Relaxed structures from a DFT study of the D023 Al3Zr(114) / 7.7 F atoms per nm² / D023 Al3Zr(114) junction

They can include metastable forms and reference structures, such as a clean host or a free molecule. Learned potentials proposed many of the starting structures, and made any amorphous part.

One of the parted halves (Al59F3Zr20), relaxed in r2SCAN with the first 32 atoms held:
82
Lattice="10.6865 0 0 2.9968 10.9143 0 0 0 35" pbc="T T F"
Zr 5.472 1.379 25.645
Zr 6.971 6.836 25.645
Al 10.361 0.036 25.699
Al 2.526 0.72 25.704
Al 8.244 2.085 25.704
Al 3.276 3.449 25.704
Al 6.128 4.133 25.709
Al 8.993 4.813 25.704
Al 11.859 5.494 25.699
Al 4.025 6.178 25.704
Al 9.743 7.542 25.704
Al 4.774 8.906 25.704
Al 7.626 9.59 25.709
Al 10.492 10.27 25.704
Zr 11.016 2.791 25.763
Zr 12.515 8.248 25.763
Zr 7.72 3.696 28.009
Zr 9.218 9.153 28.009
Al 4.025 0.309 28.069
Al 6.877 0.993 28.073
Al 9.743 1.673 28.069
Al 1.922 2.354 28.064
Al 4.774 3.038 28.069
Al 10.492 4.402 28.069
Zr 2.577 5.108 28.128
Al 5.523 5.766 28.069
Al 8.375 6.45 28.073
Al 11.241 7.13 28.069
Al 3.42 7.811 28.064
Al 6.272 8.495 28.069
Al 11.99 9.859 28.069
Zr 4.076 10.565 28.128
F 7.816 7.594 16.735
F 2.632 3.814 17.135
F 4.295 0.321 17.354
Al 6.525 4.053 18.443
Al 2.892 0.456 18.491
Al 3.828 3.424 18.458
Zr 1.724 5.307 18.542
Al 4.516 6.102 18.525
Zr 7.325 6.903 18.466
Al 2.333 8.099 18.524
Al 5.018 8.757 18.454
Zr 5.726 1.266 18.687
Al 8.551 1.869 18.694
Al 9.412 4.807 18.689
Zr 3.141 10.8 18.665
Al 11.052 2.725 18.762
Al 10.368 7.364 18.826
Al 11.02 10.102 18.769
Zr 2.457 2.205 20.779
Al 6.694 8.429 20.841
Al 4.461 0.187 20.929
Al 5.252 2.928 20.927
Al 3.197 4.949 20.871
Al 5.977 5.662 20.888
Al 7.338 0.841 20.995
Zr 8.021 3.617 21.035
Al 10.968 4.322 21.02
Al 8.804 6.352 20.964
Zr 3.943 7.675 20.984
Zr 9.493 9.068 21.025
Al 12.465 9.723 21.026
Al 4.583 10.41 21.008
Al 10.189 1.498 21.054
Al 11.76 6.974 21.058
Zr 4.71 4.515 23.235
Zr 6.223 9.983 23.248
Al 3.863 1.823 23.324
Al 6.724 2.507 23.327
Al 9.625 3.177 23.335
Al 1.773 3.863 23.335
Al 7.471 5.231 23.324
Al 5.388 7.271 23.349
Al 8.218 7.958 23.319
Al 11.124 8.629 23.322
Al 8.975 10.686 23.333
Zr 8.74 0.491 23.432
Al 1.026 1.149 23.354
Zr 10.239 5.935 23.418
Al 2.531 6.582 23.36
Al 3.267 9.316 23.368

One of the parted halves (Al58F3Zr19), relaxed in r2SCAN with the first 32 atoms held:
80
Lattice="10.6865 0 0 2.9968 10.9143 0 0 0 35" pbc="T T F"
Zr 3.944 4.786 6.5
Zr 5.442 10.243 6.5
Al 5.217 0.035 6.559
Zr 7.989 0.741 6.619
Al 10.935 1.399 6.559
Al 3.1 2.083 6.564
Al 5.966 2.763 6.559
Al 8.832 3.443 6.555
Al 11.684 4.128 6.559
Al 6.716 5.492 6.559
Zr 9.487 6.198 6.619
Al 12.433 6.856 6.559
Al 4.599 7.54 6.564
Al 7.465 8.22 6.559
Al 10.331 8.901 6.555
Al 13.183 9.585 6.559
Al 9.581 0.303 8.919
Al 1.747 0.987 8.924
Zr 4.693 1.646 8.865
Al 7.465 2.352 8.924
Al 2.496 3.716 8.924
Al 5.348 4.4 8.929
Al 8.214 5.08 8.924
Al 11.08 5.761 8.919
Al 3.245 6.445 8.924
Zr 6.191 7.103 8.865
Al 8.963 7.809 8.924
Al 3.994 9.173 8.924
Al 6.846 9.857 8.929
Al 9.712 10.538 8.924
Zr 10.237 3.058 8.983
Zr 11.735 8.515 8.983
Zr 6.988 3.953 11.215
Zr 8.47 9.407 11.204
Al 3.236 0.584 11.263
Al 6.088 1.254 11.307
Al 8.993 1.926 11.29
Al 1.159 2.616 11.261
Al 4.002 3.295 11.264
Al 9.75 4.657 11.295
Al 4.75 6.037 11.263
Al 7.577 6.727 11.296
Al 10.486 7.388 11.302
Al 2.642 8.076 11.284
Al 5.51 8.76 11.289
Al 11.233 10.1 11.324
Zr 1.804 5.373 11.374
Zr 3.3 10.834 11.382
Zr 9.206 6.26 13.532
Al 4.668 0.144 13.581
Zr 7.715 0.809 13.582
Al 5.474 2.881 13.62
Al 3.434 4.917 13.61
Al 6.236 5.605 13.586
Al 10.513 1.536 13.711
Zr 2.555 2.239 13.678
Al 8.408 3.578 13.672
Al 11.293 4.318 13.747
Zr 4.071 7.676 13.669
Al 7.059 8.351 13.669
Al 9.965 8.974 13.726
Al 4.896 10.39 13.668
Al 11.975 7.028 13.815
Al 12.74 9.692 13.839
Al 9.174 10.823 15.75
Al 6.974 2.501 15.873
Al 7.669 5.158 15.913
Al 5.846 7.17 15.932
Al 9.381 0.506 15.984
Zr 10.015 3.272 15.974
Zr 4.874 4.52 15.987
Zr 6.434 9.983 16.019
Al 4.164 1.813 16.068
Al 2.987 6.551 16.064
Al 3.613 9.344 16.087
Al 2.135 3.851 16.176
Al 1.361 1.091 16.268
F 8.475 9.723 16.949
F 9.021 4.868 17.092
F 2.744 8.022 17.134

One of the parted halves (Al59F6Zr20), relaxed in r2SCAN with the first 32 atoms held:
85
Lattice="10.6865 0 0 2.9968 10.9143 0 0 0 35" pbc="T T F"
Zr 5.472 1.379 25.645
Zr 6.971 6.836 25.645
Al 10.361 0.036 25.699
Al 2.526 0.72 25.704
Al 8.244 2.085 25.704
Al 3.276 3.449 25.704
Al 6.128 4.133 25.709
Al 8.993 4.813 25.704
Al 11.859 5.494 25.699
Al 4.025 6.178 25.704
Al 9.743 7.542 25.704
Al 4.774 8.906 25.704
Al 7.626 9.59 25.709
Al 10.492 10.27 25.704
Zr 11.016 2.791 25.763
Zr 12.515 8.248 25.763
Zr 7.72 3.696 28.009
Zr 9.218 9.153 28.009
Al 4.025 0.309 28.069
Al 6.877 0.993 28.073
Al 9.743 1.673 28.069
Al 1.922 2.354 28.064
Al 4.774 3.038 28.069
Al 10.492 4.402 28.069
Zr 2.577 5.108 28.128
Al 5.523 5.766 28.069
Al 8.375 6.45 28.073
Al 11.241 7.13 28.069
Al 3.42 7.811 28.064
Al 6.272 8.495 28.069
Al 11.99 9.859 28.069
Zr 4.076 10.565 28.128
F 10.814 8.702 16.499
F 11.286 6.13 16.656
F 12.524 10.698 16.652
F 6.706 0.048 17.121
F 8.691 7.355 17.095
Al 10.396 7.334 17.619
Al 11.169 10.079 17.62
Al 3.69 3.357 18.414
Al 2.867 0.655 18.451
Al 6.505 4.032 18.508
Zr 1.64 5.374 18.517
Al 4.453 6.051 18.45
Al 5.147 8.802 18.499
Zr 3.103 10.834 18.527
Zr 5.744 1.294 18.61
Al 0.768 2.677 18.577
Zr 7.261 6.77 18.616
Al 2.339 8.111 18.721
F 9.96 8.941 18.698
Al 8.686 1.984 18.852
Al 9.439 4.693 18.854
Al 4.458 0.176 20.856
Al 5.196 2.938 20.907
Al 3.152 4.95 20.923
Al 5.944 5.638 20.914
Al 6.724 8.393 20.865
Al 4.617 10.424 20.946
Al 7.302 0.863 20.951
Al 10.246 1.536 21.031
Zr 2.458 2.209 20.955
Al 11.008 4.267 21.028
Al 8.812 6.354 20.957
Al 11.722 6.97 20.989
Zr 3.978 7.661 20.991
Zr 9.502 9.081 20.997
Al 12.478 9.758 20.995
Zr 7.983 3.63 21.11
Zr 6.235 9.977 23.232
Al 6.714 2.494 23.336
Al 9.627 3.174 23.34
Zr 4.719 4.521 23.252
Al 7.47 5.245 23.34
Al 2.517 6.594 23.339
Al 8.231 7.965 23.324
Al 11.115 8.633 23.315
Al 3.264 9.319 23.344
Al 8.976 10.686 23.323
Zr 8.736 0.478 23.414
Al 1.03 1.133 23.356
Al 3.874 1.818 23.356
Al 1.779 3.864 23.351
Zr 10.241 5.945 23.413
Al 5.374 7.279 23.367

One of the parted halves (Al58F2Zr19), relaxed in r2SCAN with the first 32 atoms held:
79
Lattice="10.6865 0 0 2.9968 10.9143 0 0 0 35" pbc="T T F"
Zr 3.944 4.786 6.5
Zr 5.442 10.243 6.5
Al 5.217 0.035 6.559
Zr 7.989 0.741 6.619
Al 10.935 1.399 6.559
Al 3.1 2.083 6.564
Al 5.966 2.763 6.559
Al 8.832 3.443 6.555
Al 11.684 4.128 6.559
Al 6.716 5.492 6.559
Zr 9.487 6.198 6.619
Al 12.433 6.856 6.559
Al 4.599 7.54 6.564
Al 7.465 8.22 6.559
Al 10.331 8.901 6.555
Al 13.183 9.585 6.559
Al 9.581 0.303 8.919
Al 1.747 0.987 8.924
Zr 4.693 1.646 8.865
Al 7.465 2.352 8.924
Al 2.496 3.716 8.924
Al 5.348 4.4 8.929
Al 8.214 5.08 8.924
Al 11.08 5.761 8.919
Al 3.245 6.445 8.924
Zr 6.191 7.103 8.865
Al 8.963 7.809 8.924
Al 3.994 9.173 8.924
Al 6.846 9.857 8.929
Al 9.712 10.538 8.924
Zr 10.237 3.058 8.983
Zr 11.735 8.515 8.983
Zr 6.986 3.951 11.216
Zr 8.472 9.407 11.208
Al 3.236 0.583 11.266
Al 6.087 1.253 11.314
Al 8.993 1.926 11.294
Al 1.154 2.62 11.257
Al 4 3.302 11.267
Al 9.747 4.655 11.295
Al 4.746 6.028 11.27
Al 7.571 6.728 11.303
Al 10.484 7.385 11.305
Al 2.646 8.079 11.283
Al 5.514 8.769 11.3
Al 11.24 10.098 11.328
Zr 1.802 5.374 11.375
Zr 3.306 10.839 11.371
Zr 9.199 6.252 13.536
Al 4.65 0.132 13.58
Zr 7.72 0.799 13.591
Al 5.461 2.885 13.608
Al 6.222 5.609 13.595
Al 10.508 1.523 13.715
Zr 2.552 2.241 13.653
Al 8.4 3.568 13.674
Al 3.388 4.943 13.659
Zr 4.065 7.676 13.667
Al 7.047 8.341 13.688
Al 9.961 8.966 13.742
Al 4.829 10.397 13.73
Al 11.274 4.309 13.75
Al 11.966 7.027 13.817
Al 12.746 9.686 13.802
Al 9.174 10.801 15.747
Al 6.949 2.492 15.864
Al 7.647 5.166 15.914
Al 9.395 0.412 16.015
Al 4.152 1.805 16.023
Zr 9.993 3.237 15.982
Zr 4.854 4.516 15.995
Al 5.747 7.185 16.03
Zr 6.426 9.973 16.032
Al 2.107 3.849 16.145
Al 3.011 6.579 16.109
Al 3.583 9.321 16.133
Al 1.365 1.08 16.228
F 8.456 9.75 16.979
F 9.01 4.852 17.081

One of the parted halves (Al59F7Zr20), relaxed in r2SCAN with the first 32 atoms held:
86
Lattice="10.6865 0 0 2.9968 10.9143 0 0 0 35" pbc="T T F"
Zr 5.472 1.379 25.645
Zr 6.971 6.836 25.645
Al 10.361 0.036 25.699
Al 2.526 0.72 25.704
Al 8.244 2.085 25.704
Al 3.276 3.449 25.704
Al 6.128 4.133 25.709
Al 8.993 4.813 25.704
Al 11.859 5.494 25.699
Al 4.025 6.178 25.704
Al 9.743 7.542 25.704
Al 4.774 8.906 25.704
Al 7.626 9.59 25.709
Al 10.492 10.27 25.704
Zr 11.016 2.791 25.763
Zr 12.515 8.248 25.763
Zr 7.72 3.696 28.009
Zr 9.218 9.153 28.009
Al 4.025 0.309 28.069
Al 6.877 0.993 28.073
Al 9.743 1.673 28.069
Al 1.922 2.354 28.064
Al 4.774 3.038 28.069
Al 10.492 4.402 28.069
Zr 2.577 5.108 28.128
Al 5.523 5.766 28.069
Al 8.375 6.45 28.073
Al 11.241 7.13 28.069
Al 3.42 7.811 28.064
Al 6.272 8.495 28.069
Al 11.99 9.859 28.069
Zr 4.076 10.565 28.128
F 9.825 7.127 14.442
Al 10.075 7.397 16.031
F 10.796 8.928 16.339
F 11.192 6.297 16.708
F 8.59 7.399 16.897
F 6.766 0.095 17.235
F 4.146 0.449 17.288
Al 11.107 10.023 17.886
Al 2.774 0.6 18.416
Al 4.435 6.091 18.44
Al 3.649 3.487 18.505
Al 6.482 4.054 18.5
Zr 1.561 5.443 18.539
Al 5.143 8.781 18.5
Zr 5.654 1.344 18.616
Al 11.402 2.696 18.566
Zr 7.303 6.778 18.604
Al 2.509 8.117 18.579
Zr 3.109 10.803 18.662
Al 8.689 1.893 18.819
Al 9.342 4.599 18.792
F 9.969 8.993 18.775
Al 4.47 0.185 20.888
Al 7.319 0.847 20.929
Zr 2.469 2.2 20.886
Al 5.202 2.952 20.916
Al 3.136 4.966 20.907
Al 5.956 5.641 20.899
Al 8.903 6.301 20.897
Al 6.725 8.39 20.851
Al 10.23 1.537 21.041
Al 10.981 4.281 21.01
Al 11.74 6.969 20.996
Zr 3.976 7.667 21.006
Zr 9.507 9.063 20.959
Al 12.478 9.754 21.024
Al 4.598 10.412 20.995
Zr 7.981 3.599 21.103
Zr 4.717 4.521 23.247
Zr 6.237 9.972 23.234
Al 3.867 1.82 23.339
Al 6.709 2.493 23.332
Al 9.628 3.17 23.337
Al 1.771 3.876 23.341
Al 7.471 5.241 23.335
Al 2.512 6.592 23.346
Al 8.233 7.955 23.314
Al 11.117 8.629 23.306
Al 8.979 10.677 23.32
Zr 8.73 0.482 23.429
Al 1.028 1.137 23.362
Zr 10.236 5.937 23.419
Al 5.379 7.272 23.369
Al 3.262 9.319 23.361
